Relaxed point defects in Cd5SeS4 (Cmc21)

Each is one defect in a periodic cell, named by the atoms that it adds and removes. Nearby atoms may have rearranged, and its site needn't be the most stable one. Unless it was free, the lattice is the bulk crystal's, which may come from another functional.

One Se vacancy (Cd40S32Se7), relaxed in r2SCAN+rVV10:
79
Lattice="-10.4455 -3.6147 -6.7984 10.4455 3.6147 -6.7984 10.4455 -10.844 -13.5969" pbc="T T T"
Cd 12.174 -9.251 -24.058
Cd 7.966 -9.798 -23.65
S 12.526 -9.583 -21.451
S 4.258 -9.633 -21.244
S 8.342 -9.616 -21.206
S 2.071 -13.182 -21.109
Cd 4.199 -12.02 -20.351
Cd 10.506 -8.472 -20.432
Cd 14.556 -8.439 -20.421
Cd 6.28 -8.391 -20.313
S 8.36 -4.828 -17.856
S 12.55 -4.811 -17.873
S 4.146 -12.055 -17.813
S 2.116 -8.526 -17.832
Se 10.457 -8.46 -17.82
S 6.305 -8.428 -17.764
S 14.633 -8.439 -17.846
S 4.182 -4.832 -17.82
Cd 0.136 -10.178 -17.356
Cd 4.221 -9.657 -16.984
Cd 2.145 -6.133 -16.976
Cd 6.28 -6.004 -16.978
Cd 10.46 -5.964 -16.981
Cd 14.584 -6.038 -16.995
Cd 8.341 -9.626 -16.773
Cd 12.604 -9.632 -16.848
Se 0.023 -9.674 -14.665
Se 0.001 -2.371 -14.455
S 12.602 -2.415 -14.461
S -4.214 -9.625 -14.404
S 4.261 -9.643 -14.425
S -2.128 -6.065 -14.448
S 2.144 -6.05 -14.43
S 6.244 -6.003 -14.426
S 4.188 -2.386 -14.429
S 8.314 -2.437 -14.438
Se 10.483 -6.086 -14.338
S 8.506 -9.527 -14.213
Cd 0.001 -4.902 -13.705
Cd 10.458 -1.302 -13.692
Cd -2.091 -8.469 -13.615
Cd 2.147 -8.469 -13.638
Cd 6.318 -8.405 -13.596
Cd 4.177 -4.785 -13.572
Cd 12.652 -4.788 -13.567
Cd 6.271 -1.191 -13.571
Cd 8.311 -4.814 -13.539
Cd 2.157 -1.145 -13.543
Cd 10.589 -8.424 -12.963
Se 0.01 -4.801 -11.051
S 6.204 -8.364 -11.031
S 8.472 -5.001 -11.01
S -4.217 -4.838 -11.034
S 4.218 -4.721 -11.018
S -2.129 -1.196 -11.042
S 6.281 -1.248 -11.021
Se 10.447 -1.243 -11.048
S 2.062 -0.967 -11.008
Cd -2.152 -6.055 -10.186
Cd -6.312 -6.042 -10.186
Cd 2.196 -6.033 -10.211
Cd 6.284 -5.951 -10.153
Cd 8.329 -2.574 -10.198
Cd -4.199 -2.451 -10.186
Cd 0.044 -2.287 -10.248
Cd 4.102 -2.286 -10.191
Cd 6.207 1.153 -10.166
S -4.197 -2.406 -7.631
Se -0.015 -2.367 -7.606
S 4.182 -2.364 -7.637
S 6.23 1.215 -7.613
Cd 4.17 -4.756 -6.773
Cd 6.283 -1.195 -6.79
Cd 2.15 -1.068 -6.821
Cd 8.273 2.482 -6.811
Cd -2.184 -1.161 -6.699
S 2.121 -1.136 -4.258
S -2.184 -1.15 -4.157
Cd -0.011 -2.314 -3.51
